Relaxed surfaces of Mg3Fe4V6O24 (P-1)

Miller indices refer to the conventional cell with roughly a = 6.8 Å, b = 8.2 Å, c = 10.0 Å, alpha = 105.4°, beta = 105.1°, gamma = 102.3°. A slab's termination, or an adsorbate's site, needn't be the most stable one. Unless it was free, the lattice is the bulk crystal's, which may come from another functional.

A (021) slab with O2H added as an adsorbate (Fe12HMg9O74V18, net moment 1 μB), relaxed in r2SCAN+U with the first 34 atoms held:
114
Lattice="6.6573 0 0 -2.92 22.6287 0 0 0 25.1503" pbc="T T F"
O -1.626 20.522 5.835
O 5.171 0.192 6.714
O 3.09 16.132 6.991
O 4.282 10.716 7.27
O -0.078 12.451 7.348
V -1.685 20.649 7.407
O 5.296 3.85 7.551
O 0.466 6.041 7.553
O 0.406 9.743 7.722
O -1.452 22.326 7.845
Mg 2.45 10.215 7.877
V -0.852 11.065 7.933
O 1.486 3.39 8.044
O 3.419 19.987 7.961
O -0.287 19.679 8.082
V 4.811 0.592 8.197
O 3.418 1.751 8.188
V 0.062 4.517 8.244
O 3.316 5.602 8.165
Fe 0.379 7.838 8.166
O 5.12 7.777 8.162
Fe 3.532 3.737 8.285
Fe 1.445 1.435 8.411
O 2.433 8.279 8.391
V 2.831 16.585 8.489
O 1.518 17.808 8.486
Fe 1.661 19.829 8.507
Mg 1.132 13.487 8.553
Mg -0.504 17.83 8.7
V 3.696 7.129 8.801
O 6.199 1.388 8.935
O 2.087 11.804 9.094
O 1.539 21.72 9.086
O 4.35 17.134 9.207
O 2.233 15.096 9.324
O -1.054 11.238 9.618
O -0.419 14.113 9.656
O -0.324 4.72 9.84
O 0.498 7.411 10.028
O 3.686 3.694 10.265
O 1.608 1.704 10.4
O 3.94 6.952 10.491
O 1.569 19.715 10.566
O -0.237 17.553 10.666
V 2.332 11.624 10.823
Mg 6.302 1.507 10.931
O 4.281 1.034 10.972
O -0.57 21.541 11.012
V 3.085 2.267 11.092
O -2.293 19.401 11.119
Fe 1.366 21.68 11.116
O 3.572 10.488 11.235
V -0.794 14.373 11.228
O 2.549 17.115 11.24
Fe -2.144 17.524 11.246
Mg 4.958 5.002 11.336
Fe 2.535 15.075 11.342
O 3.413 22.117 11.341
O 2.655 13.191 11.405
O 4.498 15.461 11.374
V 1.195 18.221 11.366
Fe -1.034 10.931 11.475
O 0.905 11.068 11.495
V 0.195 7.727 11.618
Mg 3.633 8.488 11.749
O -1.017 8.951 11.667
V -1.993 20.981 11.686
O 0.641 15.036 11.936
O -1.194 12.88 12.029
O 5.94 3.005 12.22
O 1.683 8.306 12.277
O -0.388 6.282 12.414
O 2.791 2.547 12.693
O 3.631 5.324 12.851
O 0.835 18.491 12.94
O 1.318 21.423 12.969
O -1.847 17.543 13.231
O -1.764 20.824 13.408
O -1.152 10.871 13.542
O 2.71 15.412 13.479
O 3.768 8.573 13.768
V 6.19 2.832 13.911
Mg 0.889 14.759 13.903
Mg -0.739 19.161 13.936
Fe -1.293 12.774 14.073
O -1.13 14.813 14.083
V 4.236 16.057 14.094
Fe 1.854 8.553 14.24
O 0.807 1.696 14.292
Fe -0.218 6.221 14.382
O -0.113 8.221 14.426
O -0.043 4.351 14.534
V 3.257 5.532 14.451
V 5.168 9.39 14.463
O 0.65 12.918 14.525
Fe 2.852 2.168 14.6
O 4.774 2.205 14.603
O 3.616 12.607 14.642
O 1.805 6.617 14.668
V 1.147 21.574 14.665
Mg -2.131 22.36 14.667
O 1.825 10.284 14.818
O 2.807 0.203 14.939
O 2.821 4.023 15.097
O 4.7 6.162 15.162
V 2.057 11.971 15.213
O 0.421 20.153 15.208
O 2.693 21.892 15.288
O 4.027 16.511 15.597
O 4.854 9.805 15.954
O 2.424 1.943 16.836
O 2.006 12.135 16.784
O 3.34 2.563 17.563
H 3.188 2.233 18.471

A (021) slab with O2H added as an adsorbate (Fe12HMg9O74V18, net moment 1 μB), relaxed in r2SCAN+U with the first 34 atoms held:
114
Lattice="6.6573 0 0 -2.92 22.6287 0 0 0 25.1503" pbc="T T F"
O -1.626 20.522 5.835
O 5.171 0.192 6.714
O 3.09 16.132 6.991
O 4.282 10.716 7.27
O -0.078 12.451 7.348
V -1.685 20.649 7.407
O 5.296 3.85 7.551
O 0.466 6.041 7.553
O 0.406 9.743 7.722
O -1.452 22.326 7.845
Mg 2.45 10.215 7.877
V -0.852 11.065 7.933
O 1.486 3.39 8.044
O 3.419 19.987 7.961
O -0.287 19.679 8.082
V 4.811 0.592 8.197
O 3.418 1.751 8.188
V 0.062 4.517 8.244
O 3.316 5.602 8.165
Fe 0.379 7.838 8.166
O 5.12 7.777 8.162
Fe 3.532 3.737 8.285
Fe 1.445 1.435 8.411
O 2.433 8.279 8.391
V 2.831 16.585 8.489
O 1.518 17.808 8.486
Fe 1.661 19.829 8.507
Mg 1.132 13.487 8.553
Mg -0.504 17.83 8.7
V 3.696 7.129 8.801
O 6.199 1.388 8.935
O 2.087 11.804 9.094
O 1.539 21.72 9.086
O 4.35 17.134 9.207
O 2.233 15.096 9.324
O -1.054 11.238 9.617
O -0.418 14.112 9.657
O -0.333 4.726 9.837
O 0.497 7.414 10.027
O 3.686 3.697 10.265
O 1.613 1.698 10.396
O 3.943 6.947 10.494
O 1.571 19.714 10.567
O -0.236 17.551 10.665
V 2.332 11.624 10.823
Mg 6.309 1.496 10.931
O 4.285 1.032 10.97
O -0.565 21.537 11.018
V 3.088 2.265 11.092
O -2.289 19.399 11.124
Fe 1.37 21.68 11.119
O 3.572 10.488 11.233
V -0.793 14.372 11.229
O 2.55 17.114 11.24
Fe -2.142 17.521 11.247
Mg 4.92 5.058 11.305
Fe 2.536 15.075 11.342
O 3.416 22.109 11.34
O 2.655 13.191 11.405
O 4.498 15.46 11.375
V 1.196 18.22 11.365
Fe -1.033 10.931 11.476
O 0.906 11.066 11.495
V 0.197 7.729 11.619
O -1.018 8.951 11.665
V -1.989 20.977 11.691
Mg 3.634 8.49 11.752
O 0.642 15.035 11.936
O -1.194 12.878 12.029
O 5.967 2.969 12.234
O 1.686 8.305 12.277
O -0.392 6.285 12.408
O 2.793 2.54 12.691
O 3.624 5.326 12.848
O 0.836 18.488 12.938
O 1.328 21.421 12.974
O -1.845 17.54 13.232
O -1.759 20.821 13.413
O -1.151 10.87 13.541
O 2.71 15.41 13.478
O 3.769 8.573 13.769
V 6.202 2.82 13.922
Mg 0.89 14.756 13.903
Mg -0.736 19.156 13.938
Fe -1.293 12.771 14.075
O -1.129 14.809 14.083
V 4.237 16.053 14.094
Fe 1.855 8.549 14.242
O 0.823 1.69 14.321
Fe -0.216 6.214 14.379
O -0.111 8.219 14.418
O -0.036 4.35 14.532
V 3.258 5.53 14.451
V 5.171 9.387 14.462
O 0.651 12.914 14.526
Fe 2.86 2.159 14.609
O 4.78 2.198 14.607
O 3.616 12.604 14.644
O 1.805 6.615 14.671
V 1.159 21.561 14.671
Mg -2.119 22.354 14.682
O 1.826 10.281 14.822
O 2.82 0.19 14.951
O 2.829 4.022 15.1
O 4.702 6.162 15.158
V 2.057 11.968 15.215
O 0.431 20.14 15.209
O 2.705 21.874 15.297
O 4.027 16.507 15.597
O 4.861 9.802 15.954
O 2.362 1.965 16.792
O 2.006 12.133 16.786
O 3.357 2.374 17.566
H 3.042 2.188 18.472

A (021) slab with O2H added as an adsorbate (Fe12HMg9O74V18, net moment 3 μB), relaxed in r2SCAN+U with the first 34 atoms held:
114
Lattice="6.6573 0 0 -2.92 22.6287 0 0 0 25.1503" pbc="T T F"
O -1.626 20.522 5.835
O 5.171 0.192 6.714
O 3.09 16.132 6.991
O 4.282 10.716 7.27
O -0.078 12.451 7.348
V -1.685 20.649 7.407
O 5.296 3.85 7.551
O 0.466 6.041 7.553
O 0.406 9.743 7.722
O -1.452 22.326 7.845
Mg 2.45 10.215 7.877
V -0.852 11.065 7.933
O 1.486 3.39 8.044
O 3.419 19.987 7.961
O -0.287 19.679 8.082
V 4.811 0.592 8.197
O 3.418 1.751 8.188
V 0.062 4.517 8.244
O 3.316 5.602 8.165
Fe 0.379 7.838 8.166
O 5.12 7.777 8.162
Fe 3.532 3.737 8.285
Fe 1.445 1.435 8.411
O 2.433 8.279 8.391
V 2.831 16.585 8.489
O 1.518 17.808 8.486
Fe 1.661 19.829 8.507
Mg 1.132 13.487 8.553
Mg -0.504 17.83 8.7
V 3.696 7.129 8.801
O 6.199 1.388 8.935
O 2.087 11.804 9.094
O 1.539 21.72 9.086
O 4.35 17.134 9.207
O 2.232 15.096 9.325
O -1.057 11.239 9.616
O -0.42 14.113 9.654
O -0.334 4.724 9.838
O 0.491 7.415 10.025
O 3.681 3.684 10.284
O 1.62 1.711 10.413
O 3.944 6.955 10.494
O 1.566 19.699 10.55
O -0.237 17.54 10.664
V 2.326 11.629 10.824
Mg 6.313 1.511 10.936
O 4.286 1.034 10.985
O -0.549 21.547 11.027
V 3.089 2.258 11.143
O -2.28 19.406 11.095
Fe 1.386 21.672 11.093
O 3.566 10.493 11.234
V -0.797 14.378 11.226
O 2.549 17.115 11.241
Fe -2.145 17.532 11.245
Mg 4.902 5.076 11.27
Fe 2.533 15.08 11.345
O 3.436 22.127 11.308
O 2.65 13.193 11.405
O 4.495 15.463 11.373
V 1.19 18.214 11.368
Fe -1.04 10.944 11.477
O 0.898 11.07 11.495
V 0.179 7.736 11.613
Mg 3.619 8.502 11.749
O -1.028 8.959 11.662
V -1.984 20.984 11.674
O 0.637 15.038 11.936
O -1.201 12.884 12.028
O 5.978 2.956 12.276
O 1.667 8.31 12.275
O -0.426 6.293 12.4
O 2.811 2.482 12.76
O 3.555 5.345 12.768
O 0.821 18.477 12.941
O 1.427 21.285 12.908
O -1.853 17.554 13.229
O -1.781 20.822 13.395
O -1.161 10.877 13.542
O 2.704 15.417 13.474
O 3.749 8.583 13.765
Mg 0.881 14.773 13.906
Mg -0.739 19.18 13.942
V 6.161 2.837 13.971
Fe -1.303 12.788 14.073
O -1.137 14.82 14.083
V 4.229 16.068 14.09
Fe 1.833 8.56 14.239
O 0.841 1.765 14.407
V 3.203 5.522 14.367
Fe -0.257 6.236 14.363
O -0.139 8.221 14.434
O -0.091 4.384 14.544
V 5.147 9.402 14.464
O 0.641 12.927 14.52
O 2.838 0.249 14.61
Fe 2.828 2.128 14.64
O 4.708 2.239 14.621
O 1.772 6.609 14.632
O 3.604 12.61 14.632
V 1.187 21.596 14.567
Mg -2.098 22.399 14.637
O 1.802 10.289 14.806
O 2.775 3.975 14.995
O 4.623 6.147 15.094
V 2.045 11.977 15.205
O 0.404 20.234 15.185
O 2.71 21.952 15.207
O 4.016 16.52 15.591
O 4.825 9.82 15.951
O 2.717 1.869 16.418
H 2.993 3.676 16.626
O 1.996 12.138 16.773
O 3.057 2.898 17.246

A (021) slab with O2H added as an adsorbate (Fe12HMg9O74V18, net moment 1 μB), relaxed in r2SCAN+U with the first 34 atoms held:
114
Lattice="6.6573 0 0 -2.92 22.6287 0 0 0 25.1503" pbc="T T F"
O -1.626 20.522 5.835
O 5.171 0.192 6.714
O 3.09 16.132 6.991
O 4.282 10.716 7.27
O -0.078 12.451 7.348
V -1.685 20.649 7.407
O 5.296 3.85 7.551
O 0.466 6.041 7.553
O 0.406 9.743 7.722
O -1.452 22.326 7.845
Mg 2.45 10.215 7.877
V -0.852 11.065 7.933
O 1.486 3.39 8.044
O 3.419 19.987 7.961
O -0.287 19.679 8.082
V 4.811 0.592 8.197
O 3.418 1.751 8.188
V 0.062 4.517 8.244
O 3.316 5.602 8.165
Fe 0.379 7.838 8.166
O 5.12 7.777 8.162
Fe 3.532 3.737 8.285
Fe 1.445 1.435 8.411
O 2.433 8.279 8.391
V 2.831 16.585 8.489
O 1.518 17.808 8.486
Fe 1.661 19.829 8.507
Mg 1.132 13.487 8.553
Mg -0.504 17.83 8.7
V 3.696 7.129 8.801
O 6.199 1.388 8.935
O 2.087 11.804 9.094
O 1.539 21.72 9.086
O 4.35 17.134 9.207
O 2.232 15.096 9.323
O -1.052 11.238 9.618
O -0.42 14.111 9.655
O -0.316 4.72 9.84
O 0.498 7.41 10.028
O 3.685 3.692 10.268
O 1.604 1.71 10.406
O 3.936 6.958 10.49
O 1.563 19.712 10.564
O -0.239 17.548 10.664
V 2.333 11.626 10.822
Mg 6.298 1.508 10.934
O 4.275 1.037 10.993
O -0.573 21.544 11.014
V 3.078 2.272 11.107
O -2.293 19.402 11.11
Fe 1.364 21.679 11.116
O 3.577 10.493 11.235
V -0.795 14.373 11.227
O 2.548 17.114 11.237
Fe -2.147 17.526 11.242
Mg 4.99 4.956 11.346
Fe 2.534 15.077 11.342
O 3.41 22.117 11.337
O 2.654 13.192 11.404
O 4.497 15.459 11.371
V 1.192 18.217 11.364
Fe -1.03 10.935 11.475
O 0.908 11.066 11.496
V 0.198 7.727 11.616
Mg 3.636 8.498 11.738
O -1.012 8.951 11.667
V -1.996 20.98 11.684
O 0.639 15.037 11.934
O -1.193 12.877 12.03
O 5.918 3.039 12.201
O 1.687 8.309 12.269
O -0.377 6.274 12.413
O 2.782 2.572 12.705
O 3.646 5.303 12.86
O 0.828 18.479 12.937
O 1.326 21.384 12.96
O -1.853 17.541 13.225
O -1.772 20.813 13.404
O -1.145 10.869 13.546
O 2.707 15.411 13.472
O 3.776 8.568 13.759
V 6.184 2.837 13.89
Mg 0.885 14.771 13.903
Mg -0.747 19.151 13.936
Fe -1.287 12.779 14.072
O -1.131 14.813 14.08
V 4.232 16.056 14.089
O 0.771 1.669 14.212
Fe 1.862 8.571 14.228
V 3.283 5.554 14.447
Fe -0.186 6.216 14.368
O -0.097 8.212 14.418
O -0.017 4.35 14.536
V 5.178 9.383 14.456
O 0.655 12.926 14.521
Fe 2.853 2.111 14.611
O 4.766 2.228 14.586
O 3.622 12.612 14.639
O 1.834 6.622 14.66
V 1.146 21.549 14.653
Mg -2.14 22.347 14.671
O 1.832 10.294 14.804
O 2.801 0.185 14.894
O 2.828 4.043 15.155
O 4.714 6.178 15.15
V 2.063 11.982 15.208
O 0.418 20.134 15.203
O 2.686 21.876 15.273
O 4.02 16.509 15.59
O 4.86 9.79 15.947
H 2.355 3.822 16.497
O 2.212 2.016 16.687
O 2.011 12.139 16.777
O 2.042 3.177 17.267

A (021) slab with OH added as an adsorbate (Fe12HMg9O73V18, net moment 3 μB), relaxed in r2SCAN+U with the first 34 atoms held:
113
Lattice="6.6573 0 0 -2.92 22.6287 0 0 0 25.1503" pbc="T T F"
O -1.626 20.522 5.835
O 5.171 0.192 6.714
O 3.09 16.132 6.991
O 4.282 10.716 7.27
O -0.078 12.451 7.348
V -1.685 20.649 7.407
O 5.296 3.85 7.551
O 0.466 6.041 7.553
O 0.406 9.743 7.722
O -1.452 22.326 7.845
Mg 2.45 10.215 7.877
V -0.852 11.065 7.933
O 1.486 3.39 8.044
O 3.419 19.987 7.961
O -0.287 19.679 8.082
V 4.811 0.592 8.197
O 3.418 1.751 8.188
V 0.062 4.517 8.244
O 3.316 5.602 8.165
Fe 0.379 7.838 8.166
O 5.12 7.777 8.162
Fe 3.532 3.737 8.285
Fe 1.445 1.435 8.411
O 2.433 8.279 8.391
V 2.831 16.585 8.489
O 1.518 17.808 8.486
Fe 1.661 19.829 8.507
Mg 1.132 13.487 8.553
Mg -0.504 17.83 8.7
V 3.696 7.129 8.801
O 6.199 1.388 8.935
O 2.087 11.804 9.094
O 1.539 21.72 9.086
O 4.35 17.134 9.207
O 2.229 15.102 9.329
O -1.05 11.235 9.62
O -0.417 14.106 9.671
O -0.292 4.709 9.846
O 0.443 7.38 10.048
O 3.719 3.676 10.248
O 1.613 1.683 10.379
O 3.926 6.977 10.486
O 1.579 19.724 10.575
O -0.235 17.568 10.673
V 2.332 11.638 10.823
O 4.301 1.024 10.94
Mg 6.316 1.49 10.923
V 3.103 2.248 11.038
O -0.567 21.535 11.021
Fe 1.369 21.677 11.127
O 3.574 10.509 11.237
V -0.798 14.368 11.241
O -2.292 19.404 11.169
Fe 2.531 15.085 11.348
O 2.548 17.126 11.256
Fe -2.139 17.524 11.261
Mg 5.091 4.893 11.398
O 2.659 13.205 11.402
O 4.498 15.466 11.381
V 1.196 18.235 11.378
O 3.413 22.111 11.353
Fe -1.028 10.92 11.476
O 0.906 11.088 11.504
V 0.17 7.703 11.647
Mg 3.62 8.515 11.711
O -1.029 8.951 11.675
V -1.987 20.989 11.714
O 0.637 15.036 11.945
O -1.199 12.873 12.042
O 5.964 3.022 12.171
O 1.668 8.344 12.225
O -0.373 6.282 12.52
O 2.8 2.518 12.64
O 3.597 5.149 12.752
O 0.833 18.528 12.948
O 1.289 21.529 12.998
O -1.835 17.543 13.244
O -1.754 20.868 13.439
O 2.711 15.407 13.481
O -1.144 10.852 13.562
O 3.746 8.578 13.733
V 6.208 2.881 13.876
Mg 0.893 14.742 13.91
Mg -0.738 19.188 13.958
Fe -1.297 12.762 14.079
O -1.129 14.799 14.089
V 4.242 16.05 14.097
Fe 1.842 8.545 14.181
O 0.826 1.744 14.278
V 3.233 5.442 14.322
O -0.062 4.42 14.44
O 1.789 6.562 14.428
O -0.117 8.167 14.362
V 5.156 9.352 14.437
Fe 2.87 2.164 14.501
O 4.797 2.226 14.536
O 0.648 12.903 14.539
Fe -0.14 6.267 14.561
O 3.614 12.573 14.647
V 1.14 21.645 14.7
Mg -2.125 22.412 14.71
O 1.794 10.257 14.801
O 4.686 6.163 14.918
O 2.806 0.29 15.041
O 2.815 3.967 15.091
V 2.049 11.941 15.215
O 0.419 20.214 15.214
O 2.696 21.931 15.302
O 4.028 16.497 15.599
O 4.841 9.713 15.94
O 0.114 6.31 16.289
H -0.764 6.248 16.691
O 2.002 12.089 16.785

A (021) slab with OH added as an adsorbate (Fe12HMg9O73V18, net moment 1 μB), relaxed in r2SCAN+U with the first 34 atoms held:
113
Lattice="6.6573 0 0 -2.92 22.6287 0 0 0 25.1503" pbc="T T F"
O -1.626 20.522 5.835
O 5.171 0.192 6.714
O 3.09 16.132 6.991
O 4.282 10.716 7.27
O -0.078 12.451 7.348
V -1.685 20.649 7.407
O 5.296 3.85 7.551
O 0.466 6.041 7.553
O 0.406 9.743 7.722
O -1.452 22.326 7.845
Mg 2.45 10.215 7.877
V -0.852 11.065 7.933
O 1.486 3.39 8.044
O 3.419 19.987 7.961
O -0.287 19.679 8.082
V 4.811 0.592 8.197
O 3.418 1.751 8.188
V 0.062 4.517 8.244
O 3.316 5.602 8.165
Fe 0.379 7.838 8.166
O 5.12 7.777 8.162
Fe 3.532 3.737 8.285
Fe 1.445 1.435 8.411
O 2.433 8.279 8.391
V 2.831 16.585 8.489
O 1.518 17.808 8.486
Fe 1.661 19.829 8.507
Mg 1.132 13.487 8.553
Mg -0.504 17.83 8.7
V 3.696 7.129 8.801
O 6.199 1.388 8.935
O 2.087 11.804 9.094
O 1.539 21.72 9.086
O 4.35 17.134 9.207
O 2.225 15.098 9.328
O -1.062 11.21 9.627
O -0.424 14.078 9.678
O -0.297 4.706 9.841
O 0.459 7.513 10.021
O 3.713 3.694 10.262
O 1.614 1.696 10.389
O 3.907 6.985 10.488
O 1.575 19.717 10.576
O -0.236 17.557 10.673
V 2.318 11.613 10.826
Mg 6.311 1.512 10.929
O 4.293 1.039 10.967
O -0.572 21.525 11.013
V 3.095 2.272 11.059
Fe 1.366 21.691 11.127
V -0.806 14.335 11.247
O -2.296 19.39 11.178
O 3.557 10.483 11.258
Fe 2.526 15.068 11.34
O 2.548 17.109 11.259
Fe -2.141 17.515 11.26
O 3.413 22.112 11.344
Mg 5.092 4.901 11.414
O 2.639 13.183 11.412
O 4.499 15.439 11.385
V 1.197 18.227 11.376
Fe -1.047 10.867 11.468
O 0.89 11.055 11.496
V 0.177 7.701 11.646
V -1.992 20.987 11.708
Mg 3.61 8.465 11.783
O -1.068 8.941 11.845
O 0.627 15.01 11.947
O -1.208 12.831 12.053
O 5.981 3.039 12.19
O -0.36 6.284 12.317
O 1.698 8.256 12.324
O 2.795 2.586 12.654
O 3.764 5.249 12.943
O 0.831 18.517 12.945
O 1.286 21.523 12.993
O -1.833 17.523 13.254
O -1.753 20.869 13.432
O 2.708 15.395 13.488
O -1.164 10.832 13.637
V 6.219 2.872 13.896
O 3.71 8.526 13.878
Mg 0.89 14.731 13.907
Mg -0.732 19.196 13.951
Fe -1.313 12.758 14.064
O -1.136 14.768 14.106
V 4.236 16.038 14.103
O 0.837 1.73 14.272
Fe 1.865 8.45 14.263
Fe 2.878 2.188 14.516
O 4.794 2.218 14.539
O -0.051 4.375 14.54
V 3.328 5.474 14.515
V 5.206 9.329 14.495
O 1.824 10.19 14.536
O 0.651 12.872 14.507
O 1.924 6.66 14.641
O 0.03 8.219 14.551
O 3.578 12.56 14.621
V 1.143 21.648 14.697
Mg -2.114 22.41 14.711
O 2.817 0.294 15.04
V 2.036 11.865 15.106
O 2.817 3.969 15.173
Fe -0.075 6.178 15.172
O 0.419 20.217 15.211
O 4.67 6.148 15.313
O 2.702 21.926 15.294
O 4.02 16.478 15.606
O 4.897 9.748 15.978
O 1.973 11.869 16.681
O 0.377 6.272 16.919
H -0.343 6.226 17.557

A (021) slab with OH added as an adsorbate (Fe12HMg9O73V18, net moment 1 μB), relaxed in r2SCAN+U with the first 34 atoms held:
113
Lattice="6.6573 0 0 -2.92 22.6287 0 0 0 25.1503" pbc="T T F"
O -1.626 20.522 5.835
O 5.171 0.192 6.714
O 3.09 16.132 6.991
O 4.282 10.716 7.27
O -0.078 12.451 7.348
V -1.685 20.649 7.407
O 5.296 3.85 7.551
O 0.466 6.041 7.553
O 0.406 9.743 7.722
O -1.452 22.326 7.845
Mg 2.45 10.215 7.877
V -0.852 11.065 7.933
O 1.486 3.39 8.044
O 3.419 19.987 7.961
O -0.287 19.679 8.082
V 4.811 0.592 8.197
O 3.418 1.751 8.188
V 0.062 4.517 8.244
O 3.316 5.602 8.165
Fe 0.379 7.838 8.166
O 5.12 7.777 8.162
Fe 3.532 3.737 8.285
Fe 1.445 1.435 8.411
O 2.433 8.279 8.391
V 2.831 16.585 8.489
O 1.518 17.808 8.486
Fe 1.661 19.829 8.507
Mg 1.132 13.487 8.553
Mg -0.504 17.83 8.7
V 3.696 7.129 8.801
O 6.199 1.388 8.935
O 2.087 11.804 9.094
O 1.539 21.72 9.086
O 4.35 17.134 9.207
O 2.233 15.101 9.327
O -1.046 11.243 9.617
O -0.416 14.126 9.655
O -0.294 4.715 9.846
O 0.437 7.376 10.064
O 3.711 3.679 10.247
O 1.611 1.677 10.376
O 3.93 6.977 10.485
O 1.574 19.725 10.577
O -0.237 17.571 10.673
V 2.337 11.64 10.823
O 4.292 1.02 10.943
Mg 6.314 1.474 10.915
V 3.097 2.248 11.037
O -0.573 21.532 11.022
Fe 1.362 21.676 11.132
O 3.584 10.513 11.232
V -0.791 14.386 11.227
O -2.299 19.404 11.155
Fe 2.536 15.088 11.346
O 2.547 17.128 11.251
Fe -2.142 17.526 11.256
Mg 5.082 4.879 11.398
O 2.662 13.207 11.4
O 4.5 15.474 11.379
V 1.195 18.235 11.378
O 3.405 22.103 11.354
Fe -1.021 10.94 11.474
O 0.913 11.089 11.504
V 0.179 7.71 11.661
Mg 3.639 8.519 11.71
O -1.01 8.961 11.668
V -1.992 20.983 11.711
O 0.642 15.05 11.938
O -1.19 12.894 12.025
O 5.95 3.003 12.146
O 1.687 8.344 12.212
O 2.782 2.527 12.634
O -0.383 6.28 12.557
O 3.63 5.151 12.781
O 0.835 18.523 12.949
O 1.279 21.532 13.006
O -1.84 17.555 13.243
O -1.76 20.85 13.436
O -1.148 10.895 13.539
O 2.712 15.426 13.482
O 3.775 8.592 13.726
V 6.193 2.816 13.846
Mg 0.892 14.774 13.907
Mg -0.736 19.182 13.957
Fe -1.291 12.794 14.073
O -1.126 14.825 14.09
V 4.239 16.069 14.102
O 0.812 1.684 14.229
Fe 1.872 8.57 14.172
V 3.216 5.432 14.348
O -0.085 8.245 14.324
O -0.075 4.337 14.44
O 1.837 6.581 14.43
V 5.183 9.392 14.423
Fe 2.854 2.148 14.494
O 4.772 2.179 14.51
O 0.655 12.931 14.522
Fe -0.185 6.237 14.553
O 3.619 12.621 14.64
V 1.132 21.64 14.709
Mg -2.129 22.375 14.719
O 1.835 10.293 14.766
O 4.633 6.157 15.018
O 2.793 0.278 15.06
O 2.781 3.942 15.097
V 2.06 11.974 15.195
O 0.412 20.207 15.217
O 2.689 21.913 15.314
O 4.025 16.52 15.604
O 4.884 9.751 15.931
O 0.11 6.316 16.294
H -0.762 6.262 16.717
O 2.006 12.105 16.767

A (021) slab with O added as an adsorbate (Fe12Mg9O73V18, net moment 2 μB), relaxed in r2SCAN+U with the first 34 atoms held:
112
Lattice="6.6573 0 0 -2.92 22.6287 0 0 0 25.1503" pbc="T T F"
O -1.626 20.522 5.835
O 5.171 0.192 6.714
O 3.09 16.132 6.991
O 4.282 10.716 7.27
O -0.078 12.451 7.348
V -1.685 20.649 7.407
O 5.296 3.85 7.551
O 0.466 6.041 7.553
O 0.406 9.743 7.722
O -1.452 22.326 7.845
Mg 2.45 10.215 7.877
V -0.852 11.065 7.933
O 1.486 3.39 8.044
O 3.419 19.987 7.961
O -0.287 19.679 8.082
V 4.811 0.592 8.197
O 3.418 1.751 8.188
V 0.062 4.517 8.244
O 3.316 5.602 8.165
Fe 0.379 7.838 8.166
O 5.12 7.777 8.162
Fe 3.532 3.737 8.285
Fe 1.445 1.435 8.411
O 2.433 8.279 8.391
V 2.831 16.585 8.489
O 1.518 17.808 8.486
Fe 1.661 19.829 8.507
Mg 1.132 13.487 8.553
Mg -0.504 17.83 8.7
V 3.696 7.129 8.801
O 6.199 1.388 8.935
O 2.087 11.804 9.094
O 1.539 21.72 9.086
O 4.35 17.134 9.207
O 2.233 15.101 9.327
O -1.046 11.244 9.617
O -0.416 14.127 9.654
O -0.301 4.719 9.844
O 0.449 7.379 10.063
O 3.705 3.685 10.247
O 1.61 1.679 10.378
O 3.933 6.97 10.487
O 1.573 19.725 10.576
O -0.237 17.57 10.673
V 2.34 11.638 10.822
O 4.289 1.021 10.943
Mg 6.312 1.471 10.914
V 3.095 2.251 11.038
O -0.576 21.533 11.018
Fe 1.358 21.676 11.131
O 3.585 10.51 11.232
V -0.79 14.386 11.227
O -2.299 19.404 11.156
Fe 2.537 15.086 11.348
O 2.547 17.129 11.251
Fe -2.142 17.526 11.257
Mg 5.057 4.902 11.388
O 2.663 13.206 11.401
O 4.5 15.474 11.379
V 1.194 18.234 11.378
O 3.401 22.102 11.352
Fe -1.019 10.94 11.473
O 0.916 11.086 11.503
V 0.186 7.712 11.659
Mg 3.644 8.514 11.715
O -1.006 8.96 11.662
V -1.995 20.984 11.711
O 0.643 15.049 11.938
O -1.189 12.893 12.023
O 5.945 3.003 12.135
O 1.695 8.333 12.226
O -0.395 6.285 12.541
O 2.782 2.536 12.634
O 3.64 5.163 12.818
O 0.834 18.522 12.949
O 1.274 21.529 13.003
O -1.84 17.555 13.244
O -1.761 20.853 13.435
O -1.137 10.889 13.535
O 2.711 15.425 13.48
O 3.785 8.596 13.733
V 6.195 2.824 13.831
Mg 0.89 14.778 13.908
Mg -0.738 19.184 13.955
Fe -1.286 12.79 14.07
O -1.127 14.824 14.088
V 4.238 16.067 14.101
O 0.809 1.687 14.214
Fe 1.881 8.571 14.186
O -0.08 8.219 14.318
O -0.061 4.358 14.404
V 3.232 5.422 14.393
V 5.197 9.39 14.424
Fe 2.854 2.148 14.495
O 4.776 2.197 14.5
Fe -0.221 6.232 14.531
O 1.882 6.599 14.497
O 0.657 12.93 14.512
O 3.623 12.613 14.631
V 1.131 21.638 14.707
Mg -2.129 22.379 14.718
O 1.828 10.291 14.776
O 2.793 0.28 15.057
O 2.771 3.929 15.123
O 4.64 6.138 15.075
V 2.061 11.977 15.193
O 0.411 20.206 15.217
O 2.688 21.915 15.307
O 4.024 16.517 15.604
O 4.901 9.766 15.926
O 0.246 6.303 16.165
O 2.009 12.122 16.762
